Relaxed structures from a DFT study of N on O's site in amorphous Ga-Zn oxide (Ga:Zn = 1:1)

They can include metastable forms and reference structures, such as a clean host or a free molecule. Learned potentials proposed many of the starting structures, and made any amorphous part.

A periodic cell (Ga36NO89Zn36, charge +1), relaxed in r2SCAN:
162
Lattice="12.6926 0 0 0 12.6926 0 0 0 12.6926" pbc="T T T"
Zn 10.675 2.742 0.134
O 4.232 9.413 0.084
O 5.576 3.053 0.214
O 10.988 7.845 0.158
O 1.998 3.456 0.334
O 7.631 12.642 0.339
O 11.638 4.792 0.422
Ga 7.322 6.793 0.396
O 4.26 12.58 0.378
O 8.701 2.965 0.672
Ga 1.208 1.862 0.767
Ga 2.463 9.277 0.751
Zn 7.29 10.665 0.762
O 8.859 5.888 0.893
O 9.304 10.434 1.128
O 12.182 2.283 1.325
Ga 8.211 1.318 1.392
O 3.969 5.415 1.545
O 0.531 8.929 1.475
O 11.994 11.806 1.549
O 6.028 7.268 1.607
Ga 5.065 8.802 1.579
O 2.177 10.985 1.556
Ga 3.345 12.404 1.938
Zn 2.837 3.994 2.035
Ga 5.799 3.025 2.082
Ga 10.193 11.727 2.061
O 2.186 1.145 2.171
O 3.318 8.399 2.248
O 6.034 10.206 2.244
O 9.693 0.759 2.314
Zn 12.16 4.233 2.252
Zn 8.715 4.477 2.327
O 6.691 4.593 2.328
Ga 0.53 10.666 2.313
O 6.787 1.577 2.53
Ga 5.361 5.867 2.629
Ga 12.352 7.893 2.696
Zn 11.19 1.799 3.021
O 10.469 3.661 3.117
O 4.301 3.072 3.172
O 1.287 3.906 3.18
O 10.639 8.118 3.207
O 12.434 6.115 3.253
O 4.21 12.203 3.605
Zn 6.061 0.352 3.834
Zn 1.642 2.003 3.851
Ga 2.594 8.201 3.903
O 10.22 11.267 3.863
Zn 9.486 9.355 3.992
Ga 6.664 10.136 4
O 7.551 11.784 4.035
O 8.752 5.458 4.083
Zn 10.399 6.439 4.056
O 0.706 8.646 4.128
O 7.742 8.702 4.059
N 0.45 10.154 4.142
O 12.593 1.325 4.242
O 5.48 6.638 4.243
Ga 1.127 5.363 4.322
O 2.561 6.488 4.527
Zn 7.382 6.817 4.581
Ga 4.429 2.815 4.995
Zn 9.977 4.04 4.993
O 3.129 9.43 5.094
Ga 3.932 11.09 5.075
Zn 11.596 10.708 5.238
Ga 8.952 11.836 5.212
O 5.787 1.607 5.335
O 2.758 2.146 5.505
O 5.646 10.585 5.508
Zn 4.231 6.311 5.645
O 0.662 4.594 5.876
Zn 1.484 10.171 5.933
Ga 12.136 1.464 5.996
O 10.668 2.578 6.005
O 4.493 4.363 6.015
O 10.594 5.852 5.957
O 9.612 10.192 5.961
O 2.723 11.65 6.437
O 11.833 12.341 6.366
O 7.734 6.991 6.468
O 8.561 0.289 6.589
Zn 1.861 3.501 6.828
Zn 2.358 0.826 6.947
Ga 6.686 1.504 6.929
O 12.566 9.777 7
Zn 12.106 5.424 7.054
Ga 9.324 6.484 7.126
O 4.646 7.327 7.219
O 0.699 1.915 7.336
Zn 9.651 1.833 7.421
O 7.943 2.781 7.409
Zn 6.064 10.774 7.41
Ga 9.424 9.655 7.71
Ga 4.637 4.135 7.835
Zn 6.458 7.098 7.828
Ga 12.136 11.472 7.944
O 6.239 0.021 7.993
O 5.387 2.463 8.105
O 0.481 6.695 8.084
O 9.919 7.95 8.139
Ga 0.462 8.477 8.225
O 2.208 9.215 8.286
O 7.767 10.261 8.345
O 2.912 3.993 8.38
Ga 3.901 8.444 8.444
O 4.569 10.194 8.439
Zn 8.289 12.17 8.406
O 8.913 5.268 8.461
Ga 2.913 11.116 8.516
O 3.284 0.304 8.612
O 5.965 5.136 8.647
O 10.488 10.949 8.621
Ga 7.482 4.058 8.664
O 11.511 4.457 8.705
O 10.943 1.265 8.786
Zn 12.353 2.664 9.013
O 0.934 11.578 9.018
Ga 4.928 0.989 9.127
Zn 0.196 5.548 9.63
O 7.132 7.635 9.629
Ga 9.959 4.426 9.882
Zn 9.101 7.388 9.893
O 12.588 8.951 9.919
O 8.567 0.305 10.098
O 4.127 7.599 10.051
Ga 2.719 3.63 10.227
O 8.155 3.611 10.301
O 0.874 3.651 10.288
Zn 5.639 6.417 10.323
Zn 7.315 9.442 10.317
Zn 10.994 10.13 10.308
Ga 10.128 1.247 10.443
Zn 2.271 0.415 10.577
O 3.447 1.993 10.63
Ga 1.177 10.275 10.613
O 2.864 11.183 10.585
O 5.724 0.726 10.737
O 10.104 6.023 10.837
O 9.405 9.241 10.816
O 10.665 2.998 10.882
O 3.577 5.072 10.988
Zn 2.634 6.904 10.951
O 0.822 6.306 11.307
Ga 7.223 12.543 11.261
O 6.543 10.799 11.435
O 12.327 10.866 11.53
Zn 12.65 8.012 11.839
O 1.755 8.833 11.789
Zn 4.514 11.041 11.778
O 6.437 5.615 11.938
O 10.632 0.618 12.093
O 1.01 0.666 12.064
Zn 7.407 3.792 12.07
Zn 0.637 4.51 12.141
Zn 4.636 1.539 12.17
Ga 12.162 12.417 12.442
Zn 4.633 4.807 12.54
Ga 10.421 6.067 12.647
O 7.757 8.514 12.691
Ga 9.53 9 12.672

A periodic cell (Ga36NO89Zn36, charge +1), relaxed in HSE06:
162
Lattice="12.6926 0 0 0 12.6926 0 0 0 12.6926" pbc="T T T"
O 7.769 8.503 0.006
Zn 10.672 2.735 0.13
O 4.231 9.417 0.095
O 5.578 3.048 0.22
O 10.985 7.842 0.151
O 1.984 3.447 0.346
O 7.629 12.647 0.339
O 11.642 4.802 0.421
Ga 7.324 6.791 0.405
O 4.245 12.585 0.38
O 8.698 2.956 0.673
Ga 1.198 1.858 0.778
Ga 2.464 9.282 0.755
Zn 7.295 10.664 0.762
O 8.861 5.887 0.89
O 9.31 10.433 1.123
O 12.177 2.285 1.327
Ga 8.212 1.316 1.395
O 3.975 5.407 1.545
O 0.528 8.925 1.484
O 11.988 11.791 1.538
O 6.024 7.266 1.606
Ga 5.06 8.797 1.582
O 2.177 10.98 1.57
Ga 3.338 12.406 1.941
Zn 2.837 3.99 2.034
Ga 5.804 3.027 2.083
Ga 10.194 11.723 2.059
O 2.181 1.144 2.176
Zn 12.16 4.237 2.249
O 3.313 8.397 2.244
O 6.04 10.189 2.247
O 9.694 0.752 2.307
Zn 8.717 4.485 2.331
O 6.691 4.592 2.325
Ga 0.526 10.662 2.307
O 6.791 1.583 2.529
Ga 5.363 5.863 2.623
Ga 12.348 7.897 2.704
Zn 11.185 1.803 3.023
O 10.474 3.667 3.12
O 4.31 3.076 3.174
O 1.289 3.916 3.186
O 10.645 8.12 3.226
O 12.44 6.125 3.257
O 4.214 12.202 3.598
Zn 6.065 0.363 3.839
Zn 1.633 2.008 3.855
Ga 2.585 8.209 3.895
O 10.205 11.265 3.86
Zn 9.474 9.353 3.987
Ga 6.655 10.136 4.004
O 8.759 5.462 4.083
Zn 10.411 6.437 4.067
O 0.702 8.668 4.118
O 7.732 8.709 4.078
N 0.443 10.139 4.128
O 7.541 11.778 4.052
O 12.588 1.326 4.249
O 5.481 6.612 4.241
Ga 1.13 5.372 4.321
O 2.554 6.505 4.524
Zn 7.379 6.814 4.584
Ga 4.424 2.823 4.994
Zn 9.975 4.037 4.994
O 3.121 9.446 5.067
Ga 3.93 11.096 5.068
Zn 11.593 10.718 5.225
Ga 8.944 11.829 5.216
O 5.785 1.623 5.336
O 2.762 2.147 5.506
O 5.634 10.584 5.505
Zn 4.227 6.315 5.643
O 0.68 4.62 5.883
Zn 1.483 10.192 5.908
Ga 12.136 1.456 6.001
O 10.669 2.564 5.992
O 4.481 4.362 6.024
O 10.591 5.848 5.965
O 9.617 10.197 5.958
O 2.727 11.651 6.428
O 11.861 12.331 6.37
O 7.734 6.97 6.468
O 8.563 0.284 6.586
Zn 1.866 3.501 6.822
Zn 2.357 0.821 6.95
Ga 6.665 1.521 6.933
O 12.589 9.761 6.993
Zn 12.112 5.438 7.055
Ga 9.322 6.482 7.127
O 4.644 7.335 7.221
O 0.699 1.919 7.33
Zn 9.638 1.836 7.4
O 7.926 2.783 7.411
Zn 6.053 10.779 7.407
Ga 9.428 9.665 7.706
Ga 4.636 4.133 7.839
Zn 6.457 7.092 7.819
Ga 12.157 11.438 7.931
O 6.234 0.031 7.983
O 5.374 2.46 8.11
O 0.487 6.702 8.088
O 9.901 7.956 8.128
Ga 0.484 8.478 8.23
O 2.22 9.211 8.312
O 7.773 10.273 8.335
O 2.916 3.988 8.383
O 4.567 10.191 8.443
Zn 8.261 12.186 8.404
O 8.918 5.264 8.457
Ga 3.908 8.442 8.455
Ga 2.913 11.111 8.527
O 3.289 0.292 8.61
O 5.966 5.13 8.645
O 10.513 10.931 8.612
Ga 7.487 4.066 8.662
O 11.509 4.47 8.711
O 10.92 1.292 8.783
Zn 12.34 2.674 9.003
O 0.943 11.558 9.011
Ga 4.921 0.986 9.128
Zn 0.207 5.547 9.626
O 7.135 7.643 9.62
Ga 9.958 4.433 9.884
Zn 9.106 7.395 9.889
O 12.598 8.947 9.919
O 8.56 0.306 10.102
O 4.133 7.586 10.052
Ga 2.717 3.622 10.223
O 0.876 3.65 10.284
O 8.152 3.623 10.297
Zn 5.663 6.43 10.324
Zn 7.332 9.454 10.304
Zn 11.002 10.122 10.301
Ga 10.119 1.255 10.437
Zn 2.278 0.406 10.601
O 3.444 1.987 10.626
Ga 1.18 10.268 10.612
O 2.86 11.181 10.589
O 5.722 0.714 10.731
O 10.088 6.022 10.843
O 9.409 9.242 10.821
O 10.648 3.003 10.883
O 3.563 5.054 11.001
Zn 2.646 6.887 10.961
O 0.826 6.305 11.305
Ga 7.223 12.544 11.265
O 6.552 10.801 11.437
O 12.333 10.869 11.519
Zn 12.66 8.008 11.84
O 1.757 8.84 11.8
Zn 4.516 11.042 11.789
O 6.439 5.621 11.944
O 10.642 0.619 12.073
O 1.006 0.662 12.08
Zn 7.412 3.794 12.071
Zn 0.641 4.51 12.137
Zn 4.643 1.538 12.163
Ga 12.16 12.411 12.435
Zn 4.642 4.803 12.54
Ga 10.421 6.067 12.646
Ga 9.532 8.997 12.673

A periodic cell (Ga36NO89Zn36, net moment 1 μB), relaxed in r2SCAN:
162
Lattice="12.6926 0 0 0 12.6926 0 0 0 12.6926" pbc="T T T"
Zn 10.664 2.751 0.136
O 4.296 9.396 0.073
O 5.589 3.03 0.222
O 10.966 7.869 0.151
O 7.604 12.691 0.311
O 1.977 3.442 0.427
O 11.608 4.757 0.407
Ga 7.355 6.76 0.361
O 4.253 12.607 0.437
O 8.682 2.963 0.671
Ga 2.538 9.207 0.748
Ga 1.169 1.847 0.814
Zn 7.26 10.754 0.779
O 8.875 5.882 0.921
O 9.239 10.434 1.126
Ga 8.168 1.334 1.403
O 12.135 2.265 1.372
O 2.188 10.952 1.411
O 11.908 11.73 1.431
O 4.02 5.384 1.56
O 6.096 7.238 1.6
O 0.616 8.822 1.552
Ga 5.15 8.787 1.559
Ga 3.294 12.373 1.967
Ga 5.755 3.002 2.1
Zn 2.793 4.076 2.129
Ga 0.53 10.629 2.118
Ga 10.145 11.69 2.085
O 2.042 1.039 2.246
O 3.425 8.342 2.231
O 9.662 0.74 2.276
Zn 12.111 4.22 2.267
Zn 8.683 4.487 2.345
O 6.085 10.193 2.254
O 6.67 4.544 2.431
O 6.742 1.548 2.545
Ga 5.388 5.88 2.661
Ga 12.547 7.849 2.904
Zn 11.081 1.832 3.027
O 10.378 3.639 3.136
O 4.241 3.004 3.164
O 1.226 3.92 3.233
O 12.285 5.998 3.175
O 10.872 8.296 3.418
O 4.149 12.109 3.617
Zn 5.984 0.285 3.827
Zn 1.57 2.054 3.866
Ga 2.859 7.876 3.904
O 8.782 5.573 4.042
Zn 10.422 6.538 4.016
O 7.927 8.759 3.98
Ga 6.755 10.121 4.008
N 0.516 10.697 3.974
O 10.31 11.432 3.952
O 7.556 11.814 4.034
O 5.53 6.77 4.228
Ga 1.119 5.514 4.324
O 2.924 6.07 4.321
O 1.012 7.77 4.342
Zn 9.709 9.41 4.328
O 12.465 1.351 4.359
Zn 7.446 6.949 4.542
Zn 12.123 12.078 4.581
Ga 4.392 2.79 4.989
Zn 9.964 4.167 4.99
O 3.054 9.298 5.034
Ga 3.846 10.958 5.095
Ga 8.94 11.902 5.241
O 5.714 1.548 5.327
Zn 1.104 9.53 5.41
O 2.698 2.187 5.514
O 5.62 10.497 5.463
Zn 4.394 6.221 5.682
O 0.666 4.688 5.87
O 4.626 4.296 6.043
O 10.586 5.925 5.965
O 9.27 10.249 6.023
O 10.642 2.752 6.077
Ga 12.092 1.667 6.201
O 2.703 11.626 6.415
O 11.816 12.512 6.441
O 7.694 6.977 6.462
O 8.512 0.381 6.594
Zn 1.86 3.596 6.832
Zn 2.353 0.814 6.91
Ga 6.63 1.505 6.91
O 12.61 9.577 6.926
Zn 12.087 5.461 7.067
Ga 9.297 6.516 7.129
O 7.843 2.848 7.342
O 4.632 7.305 7.253
Zn 9.552 1.937 7.414
O 0.735 2.032 7.423
Zn 6.052 10.726 7.366
Ga 12.201 11.264 7.721
Ga 9.366 9.696 7.75
Ga 4.651 4.096 7.869
Zn 6.455 7.122 7.851
O 6.191 12.687 7.953
O 5.348 2.413 8.134
O 0.56 6.638 8.102
O 9.867 7.98 8.142
Ga 0.496 8.415 8.255
Ga 2.829 11.091 8.334
O 2.92 4.028 8.393
O 8.912 5.27 8.449
O 4.516 10.185 8.358
O 7.718 10.294 8.437
Zn 8.199 12.206 8.38
Ga 3.911 8.426 8.509
O 10.565 10.911 8.543
O 3.219 0.29 8.611
O 2.202 9.146 8.565
Ga 7.481 4.082 8.656
O 11.512 4.521 8.743
O 5.953 5.128 8.682
O 10.854 1.424 8.754
O 0.937 11.461 8.889
Ga 4.88 0.915 9.105
Zn 12.325 2.719 9.098
O 7.14 7.634 9.636
Zn 0.227 5.559 9.671
Ga 9.955 4.463 9.889
Zn 9.121 7.451 9.921
O 12.563 8.87 9.94
O 8.518 0.346 10.067
O 4.175 7.579 10.107
Ga 2.714 3.627 10.232
O 8.16 3.582 10.276
O 0.875 3.663 10.332
Zn 5.671 6.398 10.342
Zn 11.052 10.152 10.257
Ga 10.073 1.306 10.412
Zn 7.304 9.427 10.387
Ga 1.251 10.19 10.523
Zn 2.276 0.386 10.603
O 2.854 11.199 10.619
O 5.653 0.652 10.728
O 3.419 1.992 10.654
O 9.433 9.319 10.802
O 10.66 3.037 10.898
O 10.046 6.044 10.866
O 3.552 5.059 11.027
Zn 2.645 6.913 10.995
Ga 7.199 12.542 11.238
O 0.823 6.292 11.362
O 6.536 10.804 11.484
O 12.412 10.859 11.462
O 1.789 8.776 11.8
Zn 4.474 11.07 11.802
O 6.455 5.564 11.938
Zn 12.653 8.014 11.871
O 10.617 0.619 12.02
O 0.977 0.706 12.066
Zn 7.41 3.753 12.05
Zn 4.616 1.534 12.171
Zn 0.653 4.506 12.192
Ga 12.14 12.405 12.355
Zn 4.637 4.774 12.55
O 7.766 8.453 12.561
Ga 9.514 9.025 12.649
Ga 10.433 6.082 12.667

A periodic cell (Ga36NO89Zn36, net moment 1 μB), relaxed in HSE06:
162
Lattice="12.6926 0 0 0 12.6926 0 0 0 12.6926" pbc="T T T"
Zn 10.66 2.75 0.132
O 10.963 7.865 0.142
O 4.29 9.4 0.079
O 5.587 3.027 0.228
O 7.603 0 0.312
O 1.962 3.44 0.437
O 11.609 4.766 0.407
Ga 7.355 6.759 0.367
O 4.241 12.61 0.436
O 8.679 2.954 0.668
Ga 1.162 1.846 0.821
Ga 2.535 9.216 0.752
Zn 7.266 10.751 0.778
O 8.875 5.882 0.915
O 9.245 10.432 1.122
Ga 8.167 1.333 1.403
O 12.132 2.268 1.372
O 2.188 10.95 1.429
O 11.904 11.723 1.424
O 4.026 5.374 1.565
O 6.088 7.237 1.593
O 0.609 8.828 1.566
Ga 5.142 8.782 1.557
Ga 3.291 12.376 1.967
Ga 5.761 3.006 2.101
Zn 2.797 4.064 2.127
Ga 0.526 10.631 2.115
Ga 10.144 11.693 2.077
O 2.046 1.046 2.245
O 3.419 8.335 2.22
O 9.661 0.737 2.271
Zn 12.113 4.228 2.266
O 6.086 10.177 2.251
O 6.673 4.544 2.427
Zn 8.686 4.499 2.351
O 6.744 1.553 2.542
Ga 5.392 5.876 2.655
Ga 12.543 7.853 2.912
Zn 11.077 1.839 3.022
O 10.384 3.646 3.139
O 4.254 3.009 3.17
O 1.231 3.92 3.238
O 12.304 6.003 3.183
O 10.874 8.288 3.438
O 4.151 12.11 3.612
Zn 5.984 0.298 3.83
Zn 1.563 2.051 3.869
Ga 2.842 7.887 3.89
O 10.285 11.435 3.943
O 8.794 5.574 4.047
Zn 10.441 6.53 4.035
O 7.912 8.764 3.994
Ga 6.74 10.12 4.007
N 0.503 10.705 3.97
O 7.538 11.808 4.045
O 5.538 6.743 4.226
Ga 1.128 5.509 4.322
O 2.916 6.092 4.32
O 1.009 7.786 4.338
Zn 9.693 9.416 4.309
O 12.46 1.345 4.36
Zn 7.447 6.944 4.548
Zn 12.089 12.077 4.588
Ga 4.39 2.793 4.991
Zn 9.958 4.158 4.993
O 3.052 9.312 5.004
Ga 3.845 10.963 5.088
Ga 8.922 11.892 5.242
O 5.717 1.563 5.33
Zn 1.106 9.532 5.407
O 2.704 2.178 5.515
O 5.611 10.495 5.46
Zn 4.391 6.22 5.676
O 0.691 4.708 5.88
O 10.586 5.914 5.976
O 9.279 10.252 6.019
O 10.645 2.735 6.066
O 4.605 4.293 6.052
Ga 12.097 1.66 6.199
O 2.716 11.623 6.418
O 7.703 6.965 6.465
O 11.838 12.511 6.452
O 8.509 0.374 6.591
Zn 1.87 3.591 6.829
Zn 2.357 0.807 6.916
Ga 6.623 1.512 6.912
O 12.623 9.575 6.932
Zn 12.099 5.47 7.068
Ga 9.3 6.511 7.134
O 4.635 7.308 7.252
Zn 9.55 1.93 7.395
O 0.735 2.036 7.415
O 7.837 2.843 7.35
Zn 6.04 10.733 7.366
Ga 9.37 9.699 7.741
Ga 12.211 11.254 7.721
Zn 6.458 7.112 7.843
O 6.19 0 7.947
Ga 4.654 4.092 7.874
O 5.346 2.41 8.137
O 0.555 6.649 8.111
O 9.855 7.982 8.136
Ga 0.511 8.422 8.26
Ga 2.834 11.085 8.337
O 2.928 4.021 8.4
O 8.915 5.266 8.448
O 4.517 10.18 8.366
O 7.725 10.3 8.425
Zn 8.188 12.212 8.383
Ga 3.916 8.421 8.509
O 10.577 10.898 8.535
O 3.229 0.281 8.613
O 2.214 9.142 8.551
Ga 7.486 4.082 8.656
O 11.508 4.527 8.746
O 5.957 5.119 8.68
O 10.841 1.435 8.756
O 0.945 11.448 8.886
Ga 4.881 0.913 9.104
Zn 12.315 2.727 9.09
O 7.141 7.641 9.63
Zn 0.229 5.557 9.668
Ga 9.953 4.466 9.891
Zn 9.121 7.454 9.918
O 12.577 8.879 9.941
O 8.513 0.347 10.072
O 4.174 7.565 10.099
Ga 2.712 3.622 10.233
Zn 11.054 10.148 10.249
O 8.159 3.59 10.274
O 0.877 3.664 10.328
Zn 5.689 6.409 10.341
Ga 10.066 1.311 10.409
Zn 7.321 9.441 10.37
Ga 1.248 10.197 10.532
Zn 2.278 0.382 10.616
O 2.849 11.198 10.622
O 5.656 0.652 10.722
O 3.414 1.989 10.655
O 9.437 9.317 10.806
O 10.647 3.039 10.896
O 10.036 6.042 10.869
O 3.539 5.048 11.041
Zn 2.652 6.904 11.002
Ga 7.197 12.544 11.243
O 0.825 6.294 11.357
O 6.544 10.807 11.481
O 12.407 10.87 11.453
O 1.784 8.787 11.811
Zn 4.472 11.069 11.807
O 6.454 5.57 11.943
Zn 12.658 8.009 11.865
O 10.623 0.623 12.006
O 0.972 0.703 12.079
Zn 7.412 3.757 12.051
Zn 4.621 1.534 12.165
Zn 0.654 4.509 12.187
Ga 12.136 12.407 12.352
Zn 4.644 4.774 12.551
O 7.778 8.443 12.566
Ga 9.516 9.021 12.649
Ga 10.431 6.082 12.664

A periodic cell (Ga36NO89Zn36, charge -1), relaxed in r2SCAN:
162
Lattice="12.6926 0 0 0 12.6926 0 0 0 12.6926" pbc="T T T"
Zn 10.676 2.769 0.129
O 4.311 9.377 0.07
O 5.578 3.019 0.176
O 10.917 7.854 0.167
Ga 7.336 6.743 0.327
O 7.602 12.689 0.271
O 2.003 3.441 0.405
O 11.588 4.728 0.399
O 4.319 12.606 0.398
O 8.683 2.949 0.631
Ga 1.192 1.842 0.771
Ga 2.556 9.208 0.791
Zn 7.259 10.765 0.754
O 8.845 5.833 0.854
O 9.244 10.441 1.083
O 12.164 2.256 1.339
O 2.256 10.995 1.346
Ga 8.193 1.319 1.367
O 11.933 11.792 1.43
O 4.035 5.352 1.539
O 6.099 7.217 1.589
Ga 5.167 8.772 1.555
O 0.647 8.855 1.554
Ga 3.359 12.394 1.927
Ga 5.761 2.987 2.052
Zn 2.788 4.083 2.148
Ga 0.616 10.76 2.107
Ga 10.164 11.664 2.075
O 9.676 0.715 2.237
O 2.073 1.022 2.194
O 6.091 10.195 2.232
Zn 12.118 4.223 2.293
Zn 8.702 4.458 2.32
O 3.449 8.343 2.251
O 6.686 4.521 2.385
O 6.758 1.54 2.499
Ga 5.398 5.849 2.645
Zn 11.139 1.76 2.994
O 4.263 2.97 3.137
O 10.367 3.543 3.102
O 12.291 5.928 3.214
O 1.254 3.865 3.252
Ga 12.601 8.513 3.315
O 10.822 8.272 3.436
O 4.186 12.123 3.592
Zn 6.012 0.302 3.796
Zn 1.57 2.005 3.832
Zn 10.567 6.453 3.913
Ga 2.847 7.841 3.913
N 0.386 10.359 3.881
O 10.254 11.408 3.934
O 8.86 5.569 3.982
O 7.899 8.745 3.966
Ga 6.76 10.123 3.987
O 7.55 11.817 4.012
O 5.599 6.692 4.224
O 12.508 1.174 4.3
Ga 1.093 5.561 4.297
O 2.97 6.023 4.251
Zn 9.674 9.373 4.358
Zn 7.512 6.904 4.499
O 1.055 7.662 4.465
Zn 12.119 11.81 4.601
Zn 10.039 4.149 4.942
Ga 4.401 2.754 4.959
O 3.152 9.278 5
Ga 3.897 10.955 5.048
Ga 8.934 11.901 5.217
O 5.751 1.543 5.307
O 2.722 2.112 5.483
Zn 1.314 9.792 5.524
O 5.654 10.516 5.46
Zn 4.404 6.177 5.635
O 0.741 4.713 5.877
O 10.697 2.689 6.007
O 4.619 4.254 6.022
O 10.621 5.863 5.962
O 9.233 10.252 6.03
Ga 12.12 1.565 6.115
O 7.741 6.956 6.429
O 2.653 11.54 6.352
O 11.821 12.433 6.411
O 8.534 0.387 6.575
Zn 1.876 3.539 6.777
Zn 2.335 0.751 6.876
Ga 6.687 1.493 6.878
O 12.63 9.618 6.898
Zn 12.145 5.454 7.06
Ga 9.34 6.486 7.099
O 4.676 7.272 7.199
O 7.884 2.853 7.317
O 0.735 1.975 7.368
Zn 9.601 1.952 7.377
Zn 6.086 10.706 7.36
Ga 9.38 9.679 7.748
Ga 4.652 4.055 7.846
Zn 6.492 7.084 7.807
Ga 12.203 11.255 7.759
O 6.232 12.668 7.911
O 5.397 2.393 8.114
O 9.882 7.962 8.124
O 0.54 6.642 8.155
Ga 0.523 8.427 8.197
O 2.252 9.134 8.341
Ga 2.842 11.037 8.341
O 2.923 3.956 8.362
Ga 3.939 8.399 8.431
O 4.559 10.166 8.363
O 7.737 10.283 8.441
Zn 8.252 12.187 8.358
O 3.263 0.236 8.541
O 8.898 5.285 8.453
Ga 7.481 4.071 8.636
O 10.562 10.897 8.567
O 10.87 1.419 8.737
O 11.503 4.527 8.735
O 5.945 5.105 8.653
O 0.959 11.498 8.897
Ga 4.915 0.871 9.036
Zn 12.333 2.737 9.052
O 7.12 7.616 9.611
Zn 0.124 5.635 9.75
Ga 9.947 4.451 9.876
Zn 9.104 7.411 9.89
O 12.65 8.921 9.874
O 8.514 0.357 10.036
O 4.119 7.556 10.046
Ga 2.683 3.618 10.205
O 8.152 3.575 10.259
O 0.849 3.696 10.32
Zn 5.626 6.388 10.302
Zn 11.078 10.042 10.255
Ga 10.074 1.307 10.391
Zn 7.304 9.41 10.365
Zn 2.245 0.35 10.525
O 3.367 1.966 10.617
Ga 1.22 10.18 10.583
O 2.852 11.155 10.584
O 5.649 0.648 10.678
O 10.07 6.035 10.843
O 9.423 9.276 10.779
O 10.65 3.031 10.882
O 3.531 5.056 10.987
Zn 2.595 6.919 10.972
Ga 7.193 12.539 11.201
O 0.787 6.325 11.452
O 6.536 10.799 11.451
O 12.383 10.835 11.497
O 1.81 8.776 11.829
Zn 4.475 11.043 11.786
O 6.423 5.562 11.898
O 10.604 0.616 11.996
O 0.979 0.691 12.023
Zn 7.405 3.76 12.035
Zn 4.596 1.536 12.104
Zn 0.656 4.506 12.211
Zn 0.072 8.015 12.342
Ga 12.127 12.416 12.338
Zn 4.606 4.757 12.514
O 7.739 8.448 12.546
Ga 9.491 9.01 12.632
Ga 10.432 6.068 12.654
